Relaxed structures: P-3m1 MgO2H2(0001) on I41/a CaZnF4(101)

8 cells of MgO2H2(0001) on 2 of CaZnF4(101), with [1-100] along [010]; the film is strained by −2.9% and −3.0% in the plane and +1.2% along its normal. The learned potential PET-MAD placed the film on the substrate, for up to three pairs of terminations. DFT then relaxed up to 6 Å on each side of the interface, with the rest of the substrate held and the rest of the film rigid, and the same atoms of each slab alone.

The interface (16 Ca, 64 F, 64 H, 32 Mg, 64 O and 16 Zn atoms), relaxed in r2SCAN+rVV10:
256
Lattice="5.2394 0 0 0 12.1127 0 0 0 50.4" pbc="T T F"
F 3.365 4.997 6.672
F 0.745 11.053 6.672
Ca 2.183 0.522 7.218
Ca 4.803 6.578 7.218
F 1.181 2.566 7.406
F 3.8 8.622 7.406
F 3.745 2.09 7.602
F 1.126 8.147 7.602
Zn 2.462 3.927 7.999
Zn 5.082 9.983 7.999
F 0.973 5.258 8.309
F 3.593 11.315 8.309
F 1.077 0.466 9.063
Zn 5.051 2.015 9.056
F 3.697 6.523 9.063
Zn 2.431 8.072 9.056
F 3.569 3.847 9.613
F 0.949 9.904 9.613
F 0.923 3.213 10.099
F 3.543 9.269 10.099
F 3.832 1.248 10.406
F 1.213 7.304 10.406
Ca 5.212 5.331 10.476
Ca 2.592 11.387 10.476
Ca 2.617 2.838 11.623
Ca 5.237 8.895 11.623
F 1.453 0.855 11.655
F 4.073 6.911 11.655
F 1.665 4.963 12.016
F 4.285 11.02 12.016
F 4.285 4.302 12.333
F 1.665 10.358 12.333
Zn 0 0.39 12.8
Zn 2.62 6.447 12.8
F 3.891 1.704 13.229
F 1.271 7.76 13.229
F 1.348 2.672 13.552
F 3.968 8.729 13.552
Zn 0 3.985 13.981
Zn 2.62 10.042 13.981
F 0.955 0.074 14.448
F 3.575 6.13 14.448
F 0.955 5.469 14.765
F 3.575 11.525 14.765
Ca 2.62 1.524 15.162
Ca 0 7.58 15.162
F 3.891 3.498 15.274
F 1.271 9.555 15.274
F 1.348 3.144 16.231
F 3.968 9.2 16.231
Ca 2.62 5.118 16.343
Ca 0 11.175 16.343
F 4.285 1.173 16.74
F 1.665 7.23 16.74
F 1.665 0.512 17.057
F 4.285 6.569 17.057
Zn 0 2.657 17.524
Zn 2.62 8.713 17.524
F 3.891 3.97 17.953
F 1.271 10.026 17.953
F 1.348 4.938 18.276
F 3.968 10.995 18.276
Zn 2.62 0.195 18.705
Zn 0 6.252 18.705
F 0.955 2.34 19.172
F 3.575 8.396 19.172
F 3.575 1.679 19.489
F 0.955 7.735 19.489
Ca 5.216 9.864 19.847
Ca 2.613 3.794 19.859
F 3.813 5.772 19.892
F 1.189 11.813 19.871
F 1.339 5.39 21.038
F 3.945 11.477 20.999
Ca 0.058 1.271 21.066
Ca 2.635 7.32 21.068
F 4.25 3.451 21.531
F 1.543 9.435 21.558
F 1.689 2.755 21.755
F 4.172 8.913 21.759
Zn 2.821 10.719 22.416
Zn 0.173 4.762 22.474
F 4.059 6.186 22.537
F 1.441 12.094 22.488
F 4.418 1.42 23.211
Zn 2.98 2.835 23.217
F 1.549 7.34 23.218
Zn 0.272 8.898 23.212
F 4.243 10.681 23.749
F 1.607 4.52 23.787
F 4.166 4.149 24.15
F 1.575 10.057 24.195
Ca 0.465 0.091 24.507
F 2.076 1.674 24.477
Ca 2.993 6.192 24.536
F 4.293 8.081 24.472
H 1.744 8.639 25.715
H 4.277 9.663 25.735
H 4.438 3.716 25.85
H 2.014 10.856 25.816
H 3.732 1.102 25.875
H 1.843 2.321 25.905
H 1.367 4.791 25.854
H 4.591 7.342 25.865
O 4.349 0.769 26.543
O 1.771 5.298 26.571
O 4.329 6.789 26.627
O 1.738 8.338 26.63
O 1.71 11.371 26.579
O 4.337 9.833 26.683
O 4.429 3.755 26.815
O 1.786 2.337 26.873
Mg 0.874 0.797 27.727
Mg 3.503 5.274 27.723
Mg 0.849 6.806 27.652
Mg 0.842 9.838 27.742
Mg 3.471 11.36 27.677
Mg 3.467 8.332 27.759
Mg 3.512 2.297 27.887
Mg 0.89 3.787 27.906
O 2.587 6.794 28.741
O 5.224 11.39 28.736
O 2.621 0.716 28.826
O 0 5.345 28.832
O 5.232 8.319 28.8
O 2.597 9.854 28.805
O 0.005 2.239 28.92
O 2.641 3.832 28.928
H 2.411 6.685 29.678
H 0.118 8.195 29.743
H 5.095 11.499 29.682
H 2.464 0.582 29.765
H 5.12 5.513 29.77
H 2.719 9.956 29.752
H 0.126 2.062 29.857
H 2.829 3.98 29.859
H 4.161 0.832 30.432
H 1.867 2.391 30.429
H 4.528 3.698 30.433
H 1.59 5.181 30.429
H 4.163 6.92 30.434
H 1.836 8.413 30.422
H 4.462 9.761 30.423
H 1.584 11.244 30.429
O 4.342 0.76 31.373
O 1.722 2.274 31.373
O 4.342 3.788 31.373
O 1.722 5.302 31.373
O 4.342 6.816 31.373
O 1.722 8.33 31.373
O 4.342 9.845 31.373
O 1.722 11.359 31.373
Mg 0.849 0.76 32.434
Mg 3.469 2.274 32.434
Mg 0.849 3.788 32.434
Mg 3.469 5.302 32.434
Mg 0.849 6.816 32.434
Mg 3.469 8.33 32.434
Mg 0.849 9.844 32.434
Mg 3.469 11.358 32.434
O 2.598 0.759 33.495
O 5.217 2.273 33.495
O 2.598 3.788 33.495
O 5.217 5.302 33.495
O 2.598 6.816 33.495
O 5.217 8.33 33.495
O 2.598 9.844 33.495
O 5.217 11.358 33.495
H 2.593 0.758 34.458
H 5.213 2.272 34.458
H 2.593 3.786 34.458
H 5.213 5.301 34.458
H 2.593 6.814 34.458
H 5.213 8.329 34.458
H 2.593 9.843 34.458
H 5.213 11.357 34.458
H 4.34 0.759 35.038
H 1.72 2.273 35.038
H 4.34 3.788 35.038
H 1.72 5.302 35.038
H 4.34 6.816 35.038
H 1.72 8.33 35.038
H 4.34 9.844 35.038
H 1.72 11.358 35.038
O 4.342 0.76 36.002
O 1.722 2.274 36.002
O 4.342 3.788 36.002
O 1.722 5.302 36.002
O 4.342 6.816 36.002
O 1.722 8.33 36.002
O 4.342 9.845 36.002
O 1.722 11.359 36.002
Mg 0.849 0.76 37.063
Mg 3.469 2.274 37.063
Mg 0.849 3.788 37.063
Mg 3.469 5.302 37.063
Mg 0.849 6.816 37.063
Mg 3.469 8.33 37.063
Mg 0.849 9.844 37.063
Mg 3.469 11.358 37.063
O 2.598 0.759 38.124
O 5.217 2.273 38.124
O 2.598 3.788 38.124
O 5.217 5.302 38.124
O 2.598 6.816 38.124
O 5.217 8.33 38.124
O 2.598 9.844 38.124
O 5.217 11.358 38.124
H 2.593 0.758 39.087
H 5.213 2.272 39.087
H 2.593 3.786 39.087
H 5.213 5.301 39.087
H 2.593 6.814 39.087
H 5.213 8.329 39.087
H 2.593 9.843 39.087
H 5.213 11.357 39.087
H 4.346 0.758 39.709
H 1.726 2.273 39.709
H 4.346 3.787 39.709
H 1.726 5.301 39.709
H 4.346 6.815 39.709
H 1.726 8.329 39.709
H 4.346 9.843 39.709
H 1.726 11.357 39.709
O 4.342 0.758 40.667
O 1.722 2.272 40.667
O 4.342 3.786 40.667
O 1.722 5.3 40.667
O 4.342 6.814 40.667
O 1.722 8.329 40.667
O 4.342 9.843 40.667
O 1.722 11.357 40.667
Mg 0.85 0.758 41.735
Mg 3.47 2.273 41.735
Mg 0.85 3.787 41.735
Mg 3.47 5.301 41.735
Mg 0.85 6.815 41.735
Mg 3.47 8.329 41.735
Mg 0.85 9.843 41.735
Mg 3.47 11.357 41.735
O 2.598 0.758 42.782
O 5.218 2.272 42.782
O 2.598 3.786 42.782
O 5.218 5.3 42.782
O 2.598 6.814 42.782
O 5.218 8.329 42.782
O 2.598 9.843 42.782
O 5.218 11.357 42.782
H 2.585 0.753 43.735
H 5.205 2.267 43.735
H 2.585 3.781 43.735
H 5.205 5.295 43.735
H 2.585 6.809 43.735
H 5.205 8.323 43.735
H 2.585 9.837 43.735
H 5.205 11.351 43.735

The strained slab of P-3m1 MgO2H2(0001) alone (64 H, 32 Mg and 64 O atoms), relaxed in r2SCAN+rVV10:
160
Lattice="5.2394 0 0 0 12.1127 0 0 0 32" pbc="T T F"
H 4.269 0.743 7.014
H 1.772 2.339 7.012
H 4.386 3.707 7.014
H 1.654 5.306 7.014
H 4.398 6.845 7.003
H 1.712 8.282 7.017
H 4.348 9.887 7.017
H 1.782 11.3 7.006
O 4.325 0.755 7.967
O 1.732 2.287 7.964
O 4.35 3.769 7.965
O 1.706 5.301 7.967
O 4.354 6.821 7.956
O 1.718 8.319 7.971
O 4.341 9.852 7.971
O 1.735 11.345 7.958
Mg 0.85 0.757 8.967
Mg 3.47 2.271 9.044
Mg 0.851 3.785 9.041
Mg 3.47 5.299 8.971
Mg 0.848 6.812 9.049
Mg 3.471 8.327 9.008
Mg 0.852 9.841 9.018
Mg 3.468 11.356 9.05
O 2.581 0.758 10.086
O 5.224 2.258 10.085
O 2.604 3.796 10.087
O 5.202 5.296 10.086
O 2.606 6.806 10.075
O 5.212 8.333 10.089
O 2.595 9.834 10.09
O 5.226 11.364 10.078
H 2.434 0.788 11.034
H 0.065 2.112 11.031
H 2.677 3.945 11.033
H 5.067 5.251 11.035
H 2.688 6.736 11.029
H 5.18 8.45 11.042
H 2.593 9.704 11.041
H 0.074 11.461 11.03
H 4.209 0.737 11.677
H 1.793 2.418 11.682
H 4.406 3.632 11.682
H 1.6 5.329 11.676
H 4.421 6.879 11.674
H 1.696 8.215 11.675
H 4.341 9.971 11.677
H 1.804 11.263 11.676
O 4.341 0.757 12.628
O 1.722 2.271 12.628
O 4.341 3.785 12.628
O 1.722 5.299 12.628
O 4.341 6.813 12.628
O 1.722 8.327 12.628
O 4.341 9.841 12.628
O 1.722 11.355 12.628
Mg 0.849 0.756 13.689
Mg 3.469 2.271 13.689
Mg 0.849 3.785 13.689
Mg 3.469 5.299 13.689
Mg 0.849 6.813 13.689
Mg 3.469 8.327 13.689
Mg 0.849 9.841 13.689
Mg 3.469 11.355 13.689
O 2.597 0.756 14.75
O 5.217 2.27 14.75
O 2.597 3.784 14.75
O 5.217 5.298 14.75
O 2.597 6.812 14.75
O 5.217 8.326 14.75
O 2.597 9.841 14.75
O 5.217 11.355 14.75
H 2.593 0.755 15.714
H 5.213 2.269 15.714
H 2.593 3.783 15.714
H 5.213 5.297 15.714
H 2.593 6.811 15.714
H 5.213 8.325 15.714
H 2.593 9.839 15.714
H 5.213 11.353 15.714
H 4.34 0.756 16.294
H 1.72 2.27 16.294
H 4.34 3.784 16.294
H 1.72 5.298 16.294
H 4.34 6.812 16.294
H 1.72 8.326 16.294
H 4.34 9.841 16.294
H 1.72 11.355 16.294
O 4.341 0.757 17.258
O 1.722 2.271 17.258
O 4.341 3.785 17.258
O 1.722 5.299 17.258
O 4.341 6.813 17.258
O 1.722 8.327 17.258
O 4.341 9.841 17.258
O 1.722 11.355 17.258
Mg 0.849 0.756 18.319
Mg 3.469 2.271 18.319
Mg 0.849 3.785 18.319
Mg 3.469 5.299 18.319
Mg 0.849 6.813 18.319
Mg 3.469 8.327 18.319
Mg 0.849 9.841 18.319
Mg 3.469 11.355 18.319
O 2.597 0.756 19.38
O 5.217 2.27 19.38
O 2.597 3.784 19.38
O 5.217 5.298 19.38
O 2.597 6.812 19.38
O 5.217 8.326 19.38
O 2.597 9.841 19.38
O 5.217 11.355 19.38
H 2.593 0.755 20.343
H 5.213 2.269 20.343
H 2.593 3.783 20.343
H 5.213 5.297 20.343
H 2.593 6.811 20.343
H 5.213 8.325 20.343
H 2.593 9.839 20.343
H 5.213 11.353 20.343
H 4.345 0.755 20.965
H 1.725 2.269 20.965
H 4.345 3.783 20.965
H 1.725 5.297 20.965
H 4.345 6.811 20.965
H 1.725 8.326 20.965
H 4.345 9.84 20.965
H 1.725 11.354 20.965
O 4.341 0.755 21.923
O 1.721 2.269 21.923
O 4.341 3.783 21.923
O 1.721 5.297 21.923
O 4.341 6.811 21.923
O 1.721 8.325 21.923
O 4.341 9.839 21.923
O 1.721 11.353 21.923
Mg 0.85 0.755 22.99
Mg 3.47 2.269 22.99
Mg 0.85 3.783 22.99
Mg 3.47 5.297 22.99
Mg 0.85 6.811 22.99
Mg 3.47 8.325 22.99
Mg 0.85 9.84 22.99
Mg 3.47 11.354 22.99
O 2.598 0.755 24.038
O 5.218 2.269 24.038
O 2.598 3.783 24.038
O 5.218 5.297 24.038
O 2.598 6.811 24.038
O 5.218 8.325 24.038
O 2.598 9.839 24.038
O 5.218 11.353 24.038
H 2.585 0.749 24.991
H 5.205 2.263 24.991
H 2.585 3.777 24.991
H 5.205 5.292 24.991
H 2.585 6.806 24.991
H 5.205 8.32 24.991
H 2.585 9.834 24.991
H 5.205 11.348 24.991

The interface (16 Ca, 64 F, 64 H, 32 Mg, 64 O and 16 Zn atoms), relaxed in r2SCAN+rVV10:
256
Lattice="5.2394 0 0 0 12.1127 0 0 0 50.4" pbc="T T F"
F 0.774 0.296 6.542
F 3.394 6.352 6.542
Zn 5.035 1.697 7.339
Zn 2.415 7.754 7.339
F 3.686 3.233 7.39
F 1.067 9.29 7.39
F 0.918 3.272 7.607
F 3.538 9.328 7.607
Ca 4.73 5.13 7.94
Ca 2.11 11.187 7.94
F 3.447 0.829 8.069
F 0.827 6.885 8.069
F 0.854 0.863 9.1
F 3.474 6.92 9.1
Ca 2.382 2.659 9.191
Ca 5.002 8.715 9.191
F 1.125 4.817 9.764
F 3.744 10.873 9.764
F 3.79 4.351 9.989
F 1.17 10.407 9.989
Zn 4.965 0.068 10.523
Zn 2.345 6.124 10.523
F 3.779 1.614 10.73
F 1.159 7.67 10.73
F 1.252 2.659 11.188
F 3.871 8.715 11.188
Zn 5.146 4.036 11.435
Zn 2.527 10.092 11.435
F 0.955 0.074 12.014
F 3.575 6.13 12.014
F 0.955 5.469 12.332
F 3.575 11.525 12.332
Ca 2.62 1.524 12.729
Ca 0 7.58 12.729
F 3.891 3.498 12.841
F 1.271 9.555 12.841
F 1.348 3.144 13.798
F 3.968 9.2 13.798
Ca 2.62 5.118 13.91
Ca 0 11.175 13.91
F 4.285 1.173 14.307
F 1.665 7.23 14.307
F 1.665 0.512 14.624
F 4.285 6.569 14.624
Zn 0 2.657 15.091
Zn 2.62 8.713 15.091
F 3.891 3.97 15.52
F 1.271 10.026 15.52
F 1.348 4.938 15.843
F 3.968 10.995 15.843
Zn 2.62 0.195 16.272
Zn 0 6.252 16.272
F 0.955 2.34 16.738
F 3.575 8.396 16.738
F 3.575 1.679 17.055
F 0.955 7.735 17.055
Ca 2.62 3.79 17.453
Ca 0 9.846 17.453
F 3.891 5.764 17.564
F 1.271 11.821 17.564
F 1.348 5.41 18.522
F 3.968 11.467 18.522
Ca 0 1.328 18.634
Ca 2.62 7.385 18.634
F 4.285 3.44 19.031
F 1.665 9.496 19.031
F 1.665 2.779 19.348
F 4.285 8.835 19.348
Zn 0.006 4.928 19.826
Zn 2.641 10.985 19.832
F 1.22 0.087 20.224
F 3.881 6.209 20.215
F 3.997 1.201 20.613
F 1.404 7.3 20.652
Zn 2.736 2.614 20.934
Zn 0.102 8.684 20.938
F 1.115 4.708 21.401
F 3.703 10.759 21.448
F 3.724 4.039 21.749
F 1.07 10.057 21.868
F 1.27 2.051 22.034
F 3.917 8.118 22.097
Ca 0.079 0.126 22.27
Ca 2.715 6.175 22.254
Ca 0.217 3.694 23.242
Ca 2.857 9.755 23.323
F 4.115 1.852 23.414
F 1.654 7.864 23.588
F 4.277 5.671 23.855
F 1.643 11.76 23.902
F 1.573 5.299 24.116
F 4.141 11.467 24.209
F 1.54 2.455 24.563
Zn 0.282 6.97 24.634
F 4.386 8.577 24.604
Zn 2.865 0.981 24.654
H 0.517 0.101 25.798
H 3.067 4.938 25.768
H 3.574 10.963 25.841
H 0.904 3.056 25.89
H 3.396 7.967 25.875
H 0.235 9.384 25.882
H 3.285 2.672 26.097
H 1.106 5.562 26.087
O 3.263 1.79 26.5
O 0.613 6.293 26.506
O 0.598 0.272 26.742
O 3.111 4.786 26.721
O 3.243 10.934 26.747
O 0.581 3.343 26.767
O 3.221 7.832 26.815
O 0.539 9.372 26.797
Mg 4.96 1.796 27.721
Mg 4.885 4.835 27.707
Mg 2.325 9.406 27.706
Mg 2.322 0.29 27.768
Mg 2.334 6.388 27.832
Mg 2.237 3.37 27.934
Mg 4.919 7.923 27.898
Mg 4.952 10.905 27.877
O 4.041 3.322 28.812
O 4.054 0.357 28.854
O 1.445 1.796 28.865
O 1.383 4.906 28.872
O 4.091 6.333 28.853
O 1.443 7.88 28.873
O 4.032 9.414 28.944
O 1.475 10.905 28.877
H 4.034 0.624 29.777
H 1.364 1.573 29.797
H 4.181 3.37 29.762
H 1.197 5.044 29.806
H 4.222 6.142 29.786
H 1.563 8.101 29.8
H 1.642 10.774 29.814
H 3.804 9.426 29.877
H 0.527 0.1 30.475
H 3.074 2.003 30.466
H 0.699 3.291 30.459
H 3.034 4.84 30.459
H 0.66 6.654 30.487
H 3.294 7.733 30.468
H 0.377 9.46 30.464
H 3.325 11.113 30.473
O 0.564 0.334 31.407
O 3.184 1.848 31.407
O 0.564 3.362 31.407
O 3.184 4.876 31.407
O 0.564 6.39 31.407
O 3.184 7.904 31.407
O 0.564 9.418 31.407
O 3.184 10.933 31.407
Mg 2.311 0.334 32.468
Mg 4.931 1.848 32.468
Mg 2.311 3.362 32.468
Mg 4.931 4.876 32.468
Mg 2.311 6.39 32.468
Mg 4.931 7.904 32.468
Mg 2.311 9.418 32.468
Mg 4.931 10.932 32.468
O 4.06 0.333 33.529
O 1.44 1.847 33.529
O 4.06 3.362 33.529
O 1.44 4.876 33.529
O 4.06 6.39 33.529
O 1.44 7.904 33.529
O 4.06 9.418 33.529
O 1.44 10.932 33.529
H 4.055 0.332 34.493
H 1.436 1.846 34.493
H 4.055 3.36 34.493
H 1.436 4.874 34.493
H 4.055 6.389 34.493
H 1.436 7.903 34.493
H 4.055 9.417 34.493
H 1.436 10.931 34.493
H 0.563 0.333 35.073
H 3.182 1.847 35.073
H 0.563 3.361 35.073
H 3.182 4.876 35.073
H 0.563 6.39 35.073
H 3.182 7.904 35.073
H 0.563 9.418 35.073
H 3.182 10.932 35.073
O 0.564 0.334 36.036
O 3.184 1.848 36.036
O 0.564 3.362 36.036
O 3.184 4.876 36.036
O 0.564 6.39 36.036
O 3.184 7.904 36.036
O 0.564 9.418 36.036
O 3.184 10.933 36.036
Mg 2.311 0.334 37.097
Mg 4.931 1.848 37.097
Mg 2.311 3.362 37.097
Mg 4.931 4.876 37.097
Mg 2.311 6.39 37.097
Mg 4.931 7.904 37.097
Mg 2.311 9.418 37.097
Mg 4.931 10.932 37.097
O 4.06 0.333 38.158
O 1.44 1.847 38.158
O 4.06 3.362 38.158
O 1.44 4.876 38.158
O 4.06 6.39 38.158
O 1.44 7.904 38.158
O 4.06 9.418 38.158
O 1.44 10.932 38.158
H 4.055 0.332 39.122
H 1.436 1.846 39.122
H 4.055 3.36 39.122
H 1.436 4.874 39.122
H 4.055 6.389 39.122
H 1.436 7.903 39.122
H 4.055 9.417 39.122
H 1.436 10.931 39.122
H 0.568 0.333 39.744
H 3.188 1.847 39.744
H 0.568 3.361 39.744
H 3.188 4.875 39.744
H 0.568 6.389 39.744
H 3.188 7.903 39.744
H 0.568 9.417 39.744
H 3.188 10.931 39.744
O 0.564 0.332 40.701
O 3.184 1.846 40.701
O 0.564 3.36 40.701
O 3.184 4.874 40.701
O 0.564 6.389 40.701
O 3.184 7.903 40.701
O 0.564 9.417 40.701
O 3.184 10.931 40.701
Mg 2.312 0.333 41.769
Mg 4.932 1.847 41.769
Mg 2.312 3.361 41.769
Mg 4.932 4.875 41.769
Mg 2.312 6.389 41.769
Mg 4.932 7.903 41.769
Mg 2.312 9.417 41.769
Mg 4.932 10.931 41.769
O 4.06 0.332 42.817
O 1.441 1.846 42.817
O 4.06 3.36 42.817
O 1.441 4.874 42.817
O 4.06 6.388 42.817
O 1.441 7.903 42.817
O 4.06 9.417 42.817
O 1.441 10.931 42.817
H 4.048 0.327 43.77
H 1.428 1.841 43.77
H 4.048 3.355 43.77
H 1.428 4.869 43.77
H 4.048 6.383 43.77
H 1.428 7.897 43.77
H 4.048 9.411 43.77
H 1.428 10.925 43.77
